Relaxed structures from a DFT study of Fe on W's site in free-standing monolayer 2H-WS2

They can include metastable forms and reference structures, such as a clean host or a free molecule. Learned potentials proposed many of the starting structures, and made any amorphous part.

A slab (FeS72W35, charge +1, net moment 1 μB), relaxed in HSE06:
108
Lattice="18.9535 0 0 -9.4768 16.4142 0 0 0 19" pbc="T T F"
S 3.146 1.81 7.946
S 6.314 1.824 7.941
S 9.469 1.826 7.941
S 12.619 1.829 7.941
S 15.765 1.841 7.934
S -1.585 4.562 7.932
S 1.567 4.554 7.936
S 4.733 4.555 7.941
S 7.891 4.562 7.941
S 11.046 4.565 7.941
S 14.202 4.571 7.941
S -3.162 7.294 7.941
S -0.001 7.293 7.942
S 3.158 7.29 7.942
S 6.315 7.297 7.941
S 9.471 7.3 7.941
S 12.629 7.3 7.941
S -4.734 10.026 7.941
S -1.575 10.026 7.941
S 1.583 10.029 7.941
S 4.742 10.035 7.943
S 7.898 10.038 7.941
S 11.054 10.034 7.941
S -6.292 12.754 7.934
S -3.145 12.758 7.94
S 0.006 12.765 7.941
S 3.16 12.769 7.942
S 6.316 12.78 7.937
S 9.481 12.784 7.945
S -4.714 15.486 7.934
S -1.573 15.501 7.941
S 1.579 15.505 7.941
S 4.734 15.505 7.933
S -0.02 1.731 8.027
S -7.893 15.5 7.992
S 7.967 15.565 8.025
W 6.324 -0.001 9.5
W 9.477 0.003 9.5
W 12.632 0.004 9.5
W 15.755 0.035 9.501
W 1.563 2.743 9.5
W 4.731 2.73 9.5
W 7.891 2.737 9.5
W 11.044 2.741 9.5
W 14.194 2.747 9.5
W 17.324 2.752 9.5
W -0.006 5.466 9.5
W 3.153 5.462 9.499
W 6.311 5.472 9.5
W 9.469 5.476 9.5
W 12.625 5.479 9.5
W 15.789 5.472 9.5
W -1.581 8.203 9.5
W 1.58 8.204 9.5
W 4.738 8.207 9.5
W 7.893 8.212 9.5
W 11.052 8.212 9.5
W 14.213 8.205 9.5
W -6.314 10.937 9.501
W -3.153 10.937 9.501
W 0.004 10.94 9.5
W 3.161 10.944 9.5
W 6.323 10.953 9.5
W 9.477 10.952 9.5
W -7.857 13.657 9.5
W -4.721 13.669 9.501
W -1.572 13.676 9.501
W 1.582 13.681 9.5
W 4.74 13.686 9.5
W 7.883 13.689 9.499
Fe -9.383 16.361 9.5
W -6.279 16.388 9.499
S -0.019 1.732 10.974
S -7.895 15.501 11.007
S 7.968 15.567 10.972
S 3.146 1.811 11.053
S 6.313 1.824 11.059
S 9.469 1.827 11.06
S 12.619 1.829 11.06
S 15.765 1.841 11.067
S -1.584 4.561 11.067
S 1.567 4.554 11.062
S 4.732 4.556 11.058
S 7.89 4.562 11.059
S 11.046 4.565 11.059
S 14.202 4.571 11.06
S -3.161 7.294 11.06
S -0.001 7.293 11.058
S 3.158 7.29 11.057
S 6.315 7.297 11.059
S 9.471 7.3 11.059
S 12.629 7.3 11.06
S -4.734 10.026 11.06
S -1.575 10.026 11.059
S 1.583 10.029 11.059
S 4.742 10.034 11.057
S 7.898 10.038 11.059
S 11.054 10.035 11.059
S -6.293 12.754 11.066
S -3.145 12.758 11.061
S 0.006 12.765 11.059
S 3.16 12.768 11.058
S 6.317 12.781 11.063
S 9.481 12.785 11.054
S -4.715 15.487 11.067
S -1.573 15.501 11.06
S 1.579 15.505 11.06
S 4.734 15.505 11.068

A slab (FeS72W35, charge +2), relaxed in rev-vdW-DF2:
108
Lattice="19.0394 0 0 -9.5197 16.4886 0 0 0 19" pbc="T T F"
S 3.168 1.829 7.921
S 6.347 1.834 7.922
S 9.52 1.834 7.921
S 12.693 1.834 7.922
S 15.873 1.828 7.922
S -1.582 4.579 7.919
S 1.581 4.58 7.919
S 4.761 4.579 7.921
S 7.934 4.581 7.922
S 11.106 4.58 7.922
S 14.277 4.579 7.922
S -3.176 7.325 7.924
S 0 7.328 7.922
S 3.175 7.325 7.923
S 6.348 7.328 7.921
S 9.519 7.328 7.922
S 12.69 7.327 7.921
S -4.764 10.076 7.923
S -1.588 10.075 7.923
S 1.588 10.076 7.924
S 4.764 10.077 7.924
S 7.935 10.076 7.922
S 11.104 10.075 7.922
S -6.344 12.828 7.919
S -3.173 12.824 7.922
S 0.001 12.826 7.924
S 3.174 12.825 7.923
S 6.345 12.83 7.92
S 9.519 12.832 7.921
S -4.762 15.568 7.919
S -1.588 15.576 7.924
S 1.589 15.576 7.924
S 4.763 15.569 7.92
S 0.001 1.752 7.998
S -8 15.611 7.998
S 8.004 15.614 8
Fe 0.003 0.001 9.501
W 6.342 0.005 9.499
W 9.52 0.005 9.5
W 12.699 0.006 9.5
W 4.756 2.746 9.499
W 7.933 2.749 9.499
W 11.106 2.749 9.5
W 14.284 2.746 9.5
W -1.587 2.755 9.5
W 1.588 2.756 9.5
W 0 5.494 9.499
W 3.175 5.489 9.499
W 6.347 5.496 9.499
W 9.519 5.496 9.499
W 12.692 5.496 9.5
W 15.863 5.489 9.499
W -1.588 8.241 9.499
W 1.588 8.241 9.499
W 4.764 8.242 9.499
W 7.933 8.244 9.5
W 11.105 8.243 9.5
W 14.275 8.242 9.499
W -3.176 10.992 9.499
W 0 10.992 9.5
W 3.176 10.993 9.5
W 6.354 10.994 9.501
W 9.519 10.997 9.5
W 12.685 10.994 9.5
W -7.926 13.735 9.5
W -4.761 13.741 9.499
W -1.588 13.743 9.5
W 1.589 13.743 9.5
W 4.762 13.742 9.501
W 7.927 13.736 9.501
W -6.337 16.485 9.5
W 6.34 16.486 9.501
S 0.001 1.753 11.002
S -7.999 15.611 11.002
S 8.004 15.614 11.002
S 3.168 1.829 11.078
S 6.347 1.834 11.077
S 9.52 1.835 11.078
S 12.693 1.835 11.078
S 15.872 1.828 11.079
S -1.582 4.58 11.08
S 1.582 4.58 11.08
S 4.762 4.579 11.077
S 7.933 4.581 11.076
S 11.105 4.581 11.077
S 14.277 4.579 11.077
S -3.176 7.325 11.075
S 0 7.328 11.076
S 3.175 7.325 11.075
S 6.348 7.327 11.077
S 9.519 7.327 11.077
S 12.691 7.327 11.078
S -4.764 10.076 11.075
S -1.588 10.075 11.075
S 1.588 10.075 11.075
S 4.764 10.076 11.076
S 7.935 10.075 11.078
S 11.104 10.075 11.077
S -6.344 12.828 11.08
S -3.173 12.824 11.076
S 0 12.826 11.076
S 3.173 12.825 11.077
S 6.344 12.829 11.081
S 9.52 12.831 11.08
S -4.761 15.568 11.08
S -1.588 15.576 11.075
S 1.589 15.576 11.076
S 4.763 15.569 11.081

A slab (FeS72W35, charge +1, net moment 1 μB), relaxed in rev-vdW-DF2:
108
Lattice="19.0394 0 0 -9.5197 16.4886 0 0 0 19" pbc="T T F"
S 6.364 1.839 7.923
S 9.529 1.836 7.923
S 12.699 1.831 7.923
S 15.882 1.819 7.926
S 3.206 1.851 7.914
S -1.569 4.561 7.921
S 1.591 4.575 7.913
S 4.774 4.592 7.923
S 7.944 4.587 7.922
S 11.115 4.583 7.923
S 14.287 4.574 7.924
S -3.17 7.32 7.924
S 0.003 7.322 7.925
S 3.177 7.325 7.923
S 6.354 7.335 7.923
S 9.526 7.334 7.923
S 12.697 7.33 7.922
S -4.765 10.083 7.925
S -1.59 10.075 7.923
S 1.585 10.073 7.924
S 4.759 10.074 7.925
S 7.936 10.082 7.923
S 11.105 10.086 7.924
S -6.354 12.849 7.922
S -3.178 12.83 7.925
S -0.004 12.825 7.924
S 3.164 12.819 7.924
S 6.33 12.819 7.922
S 9.516 12.845 7.926
S -4.762 15.58 7.913
S -1.587 15.578 7.923
S 1.584 15.573 7.925
S 4.747 15.561 7.922
S 0.026 1.711 8.018
S 7.947 15.581 7.979
S -8.025 15.656 8.019
W 3.21 0.043 9.501
W 6.346 0.005 9.499
W 9.52 0.004 9.5
W 12.691 0.002 9.502
W -1.569 2.736 9.5
W 14.29 2.74 9.5
W 1.642 2.759 9.501
W 4.782 2.761 9.5
W 7.947 2.755 9.499
W 11.115 2.75 9.5
W -3.163 5.482 9.498
W 0.009 5.484 9.499
W 3.178 5.493 9.499
W 6.359 5.505 9.499
W 9.529 5.502 9.499
W 12.701 5.498 9.499
W -4.759 8.245 9.498
W -1.586 8.24 9.498
W 1.589 8.239 9.499
W 4.764 8.243 9.5
W 7.939 8.251 9.5
W 11.112 8.251 9.499
W -6.354 11.008 9.498
W -3.176 10.995 9.498
W -0.003 10.991 9.499
W 3.17 10.989 9.501
W 6.347 10.99 9.502
W 9.518 11.005 9.5
W -1.59 13.746 9.499
W 1.582 13.74 9.501
W 4.748 13.733 9.503
W 7.906 13.734 9.503
W -7.935 13.761 9.5
W -4.766 13.755 9.499
Fe 9.409 16.425 9.503
W 6.327 16.469 9.502
S 0.024 1.714 10.984
S 7.947 15.58 11.027
S -8.024 15.653 10.984
S 6.365 1.839 11.076
S 9.529 1.836 11.076
S 12.699 1.833 11.078
S 15.882 1.821 11.076
S 3.207 1.852 11.087
S -1.57 4.563 11.077
S 1.591 4.576 11.086
S 4.774 4.593 11.076
S 7.945 4.587 11.076
S 11.115 4.584 11.075
S 14.288 4.575 11.074
S -3.17 7.321 11.071
S 0.002 7.322 11.072
S 3.176 7.325 11.075
S 6.354 7.334 11.076
S 9.527 7.334 11.075
S 12.698 7.331 11.075
S -4.765 10.083 11.072
S -1.59 10.074 11.073
S 1.583 10.072 11.075
S 4.758 10.073 11.077
S 7.937 10.081 11.078
S 11.106 10.086 11.074
S -6.353 12.848 11.077
S -3.178 12.829 11.072
S -0.006 12.824 11.075
S 3.162 12.818 11.079
S 6.33 12.818 11.084
S 9.518 12.844 11.076
S -4.761 15.578 11.086
S -1.588 15.577 11.076
S 1.583 15.573 11.077
S 4.746 15.561 11.084

A slab (FeS72W35, net moment 2 μB), relaxed in rev-vdW-DF2:
108
Lattice="19.0394 0 0 -9.5197 16.4886 0 0 0 19" pbc="T T F"
S 3.153 1.827 7.937
S 6.338 1.831 7.933
S 9.52 1.829 7.932
S 12.701 1.831 7.933
S 15.886 1.827 7.937
S -1.581 4.594 7.935
S 1.581 4.594 7.935
S 4.754 4.577 7.934
S 7.931 4.575 7.933
S 11.109 4.575 7.933
S 14.285 4.577 7.935
S -3.172 7.329 7.936
S 0 7.337 7.938
S 3.172 7.33 7.936
S 6.343 7.322 7.932
S 9.52 7.32 7.93
S 12.696 7.322 7.932
S -4.759 10.074 7.931
S -1.586 10.078 7.936
S 1.586 10.078 7.936
S 4.758 10.074 7.931
S 7.928 10.064 7.925
S 11.111 10.064 7.925
S -6.338 12.816 7.913
S -3.172 12.823 7.931
S 0 12.825 7.934
S 3.172 12.822 7.931
S 6.338 12.816 7.913
S 9.52 12.8 7.903
S -7.963 15.571 7.939
S -4.771 15.569 7.926
S -1.591 15.572 7.934
S 1.591 15.572 7.934
S 4.771 15.569 7.926
S 7.964 15.57 7.94
S 0 1.797 8.009
W 6.337 -0.002 9.506
W 9.52 -0.001 9.508
W 12.702 -0.002 9.506
W 4.75 2.745 9.509
W 7.93 2.743 9.507
W 11.109 2.743 9.507
W 14.289 2.745 9.509
W -1.578 2.773 9.517
W 1.578 2.773 9.516
W -3.173 5.498 9.513
W 0 5.51 9.517
W 3.173 5.498 9.513
W 6.343 5.491 9.508
W 9.52 5.491 9.507
W 12.696 5.491 9.509
W -4.761 8.244 9.509
W -1.587 8.248 9.513
W 1.587 8.248 9.513
W 4.76 8.244 9.509
W 7.932 8.237 9.504
W 11.108 8.237 9.504
W -6.346 10.991 9.503
W -3.175 10.992 9.509
W 0 10.995 9.511
W 3.175 10.992 9.509
W 6.346 10.991 9.503
W 9.52 10.98 9.495
W -4.766 13.738 9.499
W -1.588 13.74 9.508
W 1.588 13.74 9.508
W 4.766 13.738 9.5
W 7.943 13.709 9.475
W 11.096 13.709 9.475
W -6.363 16.475 9.497
W 6.363 16.475 9.497
Fe 0 0.17 9.578
S -8.025 15.611 10.985
S 8.025 15.611 10.986
S 0 1.83 11.065
S 3.161 1.818 11.081
S 6.34 1.828 11.082
S 9.52 1.829 11.082
S 12.699 1.828 11.082
S 15.878 1.818 11.082
S -1.586 4.596 11.097
S 1.586 4.596 11.097
S 4.758 4.576 11.086
S 7.932 4.575 11.082
S 11.107 4.575 11.082
S 14.281 4.576 11.086
S -3.176 7.332 11.087
S 0 7.34 11.092
S 3.176 7.332 11.087
S 6.347 7.324 11.083
S 9.52 7.323 11.08
S 12.692 7.324 11.083
S -4.764 10.078 11.083
S -1.589 10.082 11.087
S 1.589 10.082 11.087
S 4.764 10.078 11.083
S 7.934 10.071 11.076
S 11.106 10.071 11.076
S -6.358 12.83 11.075
S -3.179 12.826 11.081
S 0 12.828 11.085
S 3.179 12.826 11.081
S 6.357 12.83 11.075
S 9.52 12.814 11.064
S -4.776 15.567 11.076
S -1.592 15.573 11.082
S 1.592 15.573 11.082
S 4.776 15.567 11.076

A slab (FeS72W35, charge -1, net moment 3 μB), relaxed in rev-vdW-DF2:
108
Lattice="19.0394 0 0 -9.5197 16.4886 0 0 0 19" pbc="T T F"
S 0.008 1.815 7.949
S 3.185 1.839 7.92
S 6.353 1.834 7.924
S 9.525 1.833 7.925
S 12.702 1.83 7.924
S 15.895 1.814 7.937
S -1.581 4.586 7.923
S 1.591 4.582 7.923
S 4.765 4.585 7.924
S 7.938 4.583 7.924
S 11.112 4.581 7.925
S 14.288 4.573 7.925
S -3.171 7.329 7.924
S 0.001 7.33 7.923
S 3.173 7.328 7.922
S 6.35 7.332 7.925
S 9.523 7.333 7.925
S 12.696 7.33 7.925
S -4.758 10.078 7.924
S -1.588 10.076 7.922
S 1.582 10.074 7.922
S 4.752 10.071 7.923
S 7.936 10.085 7.924
S 11.105 10.088 7.925
S -6.338 12.827 7.923
S -3.171 12.825 7.923
S -0.005 12.822 7.923
S 3.159 12.816 7.92
S 6.324 12.809 7.925
S 9.519 12.859 7.938
S 7.864 15.532 7.905
S -7.943 15.588 7.949
S -4.756 15.576 7.923
S -1.588 15.572 7.922
S 1.578 15.569 7.923
S 4.735 15.56 7.925
W 3.187 0.021 9.499
W 9.517 -0.001 9.499
W 1.611 2.749 9.499
W 11.114 2.747 9.499
W 14.293 2.74 9.499
W -1.545 2.757 9.499
W 4.768 2.753 9.499
W 7.939 2.75 9.499
W -3.169 5.498 9.499
W 0.003 5.501 9.499
W 3.174 5.501 9.499
W 6.351 5.501 9.499
W 9.525 5.499 9.499
W 12.7 5.496 9.499
W -4.757 8.246 9.499
W -1.585 8.246 9.499
W 1.586 8.244 9.499
W 4.757 8.243 9.499
W 7.936 8.251 9.499
W 11.109 8.251 9.499
W -6.343 10.995 9.499
W -3.171 10.993 9.499
W -0.003 10.99 9.499
W 3.165 10.988 9.499
W 6.337 10.982 9.499
W 9.519 11.009 9.499
W -4.754 13.741 9.499
W -1.587 13.74 9.499
W 1.579 13.736 9.499
W 4.737 13.727 9.499
W 7.894 13.75 9.5
W -7.905 13.772 9.5
W 6.335 16.45 9.499
Fe 9.411 16.427 9.501
W -3.169 16.487 9.499
W 3.16 16.486 9.499
S 0.008 1.816 11.05
S 3.185 1.839 11.078
S 6.353 1.834 11.074
S 9.525 1.833 11.073
S 12.702 1.83 11.073
S 15.895 1.815 11.061
S -1.581 4.587 11.075
S 1.591 4.582 11.075
S 4.765 4.585 11.074
S 7.938 4.583 11.073
S 11.112 4.581 11.072
S 14.288 4.574 11.072
S -3.171 7.329 11.073
S 0.001 7.33 11.075
S 3.172 7.328 11.075
S 6.35 7.332 11.073
S 9.523 7.333 11.072
S 12.696 7.33 11.073
S -4.758 10.078 11.074
S -1.587 10.076 11.075
S 1.582 10.073 11.075
S 4.752 10.071 11.075
S 7.936 10.085 11.074
S 11.105 10.087 11.073
S -6.338 12.826 11.075
S -3.171 12.825 11.075
S -0.005 12.822 11.075
S 3.158 12.816 11.078
S 6.323 12.809 11.074
S 9.519 12.858 11.062
S 7.863 15.533 11.095
S -7.943 15.588 11.051
S -4.756 15.575 11.076
S -1.587 15.572 11.076
S 1.578 15.569 11.075
S 4.734 15.56 11.073

A slab (FeS72W35, charge -2, net moment 4 μB), relaxed in rev-vdW-DF2:
108
Lattice="19.0394 0 0 -9.5197 16.4886 0 0 0 19" pbc="T T F"
S 3.178 1.837 7.928
S 6.349 1.831 7.927
S 9.528 1.828 7.927
S 12.712 1.824 7.927
S 15.913 1.805 7.943
S 0.026 1.88 7.931
S -1.577 4.601 7.925
S 1.596 4.612 7.916
S 4.763 4.586 7.926
S 7.938 4.577 7.927
S 11.117 4.574 7.928
S 14.296 4.568 7.927
S -3.17 7.335 7.925
S 0.001 7.343 7.922
S 3.173 7.338 7.922
S 6.348 7.328 7.926
S 9.525 7.325 7.927
S 12.7 7.323 7.927
S -4.761 10.081 7.925
S -1.59 10.082 7.923
S 1.58 10.08 7.923
S 4.751 10.071 7.922
S 7.93 10.071 7.926
S 11.108 10.074 7.927
S -6.353 12.832 7.924
S -3.177 12.827 7.925
S -0.006 12.824 7.923
S 3.161 12.816 7.922
S 6.324 12.801 7.915
S 9.518 12.818 7.928
S 7.903 15.526 7.93
S -7.963 15.59 7.948
S -4.769 15.574 7.925
S -1.591 15.571 7.925
S 1.582 15.567 7.925
S 4.746 15.554 7.925
W 3.176 0.013 9.5
Fe 18.943 0.055 9.5
W 7.94 2.745 9.5
W 11.119 2.74 9.5
W 14.305 2.733 9.5
W -1.533 2.775 9.5
W 1.616 2.795 9.5
W 4.764 2.753 9.5
W -3.167 5.505 9.5
W 0.008 5.519 9.5
W 3.175 5.515 9.5
W 6.35 5.497 9.5
W 9.527 5.492 9.5
W 12.706 5.489 9.5
W -4.756 8.248 9.5
W 4.757 8.246 9.5
W 7.934 8.241 9.5
W 11.113 8.24 9.5
W -1.585 8.254 9.5
W 1.586 8.253 9.5
W -6.343 10.998 9.5
W -3.174 10.995 9.5
W -0.005 10.995 9.5
W 3.165 10.988 9.5
W 6.331 10.982 9.5
W 9.518 10.987 9.5
W -4.763 13.742 9.5
W -1.589 13.74 9.5
W 1.579 13.734 9.5
W 4.744 13.722 9.5
W 7.907 13.692 9.5
W 11.097 13.732 9.5
W 6.35 16.429 9.5
W -3.176 16.483 9.5
W -0.001 16.484 9.5
W 3.169 16.479 9.5
S 3.178 1.837 11.072
S 6.35 1.831 11.073
S 9.528 1.828 11.073
S 12.712 1.824 11.073
S 15.913 1.805 11.057
S 0.026 1.881 11.07
S -1.577 4.601 11.075
S 1.596 4.612 11.085
S 4.763 4.586 11.074
S 7.938 4.577 11.073
S 11.117 4.574 11.072
S 14.296 4.568 11.073
S -3.17 7.335 11.075
S 0.001 7.343 11.078
S 3.173 7.338 11.078
S 6.348 7.328 11.074
S 9.525 7.325 11.073
S 12.7 7.323 11.073
S -4.761 10.081 11.075
S -1.59 10.082 11.077
S 1.58 10.08 11.077
S 4.751 10.071 11.078
S 7.93 10.071 11.074
S 11.108 10.074 11.073
S -6.353 12.832 11.075
S -3.177 12.827 11.075
S -0.006 12.824 11.077
S 3.161 12.816 11.078
S 6.324 12.801 11.084
S 9.518 12.818 11.072
S 7.904 15.526 11.069
S -7.963 15.59 11.052
S -4.769 15.574 11.075
S -1.591 15.571 11.075
S 1.582 15.567 11.075
S 4.746 15.554 11.075
